Relaxed crystal structures

Cr4Al13Si4 (F-43m), relaxed in r2SCAN:
{"group": "F-43m", "cell": {"a": 10.839}, "sites": [["Cr", "16e", 0.342, 0.342, 0.342], ["Al", "4a", 0, 0, 0], ["Al", "24f", 0.3095, 0, 0], ["Al", "24g", 0.5584, 0.25, 0.25], ["Si", "16e", 0.1275, 0.1275, 0.1275]]}
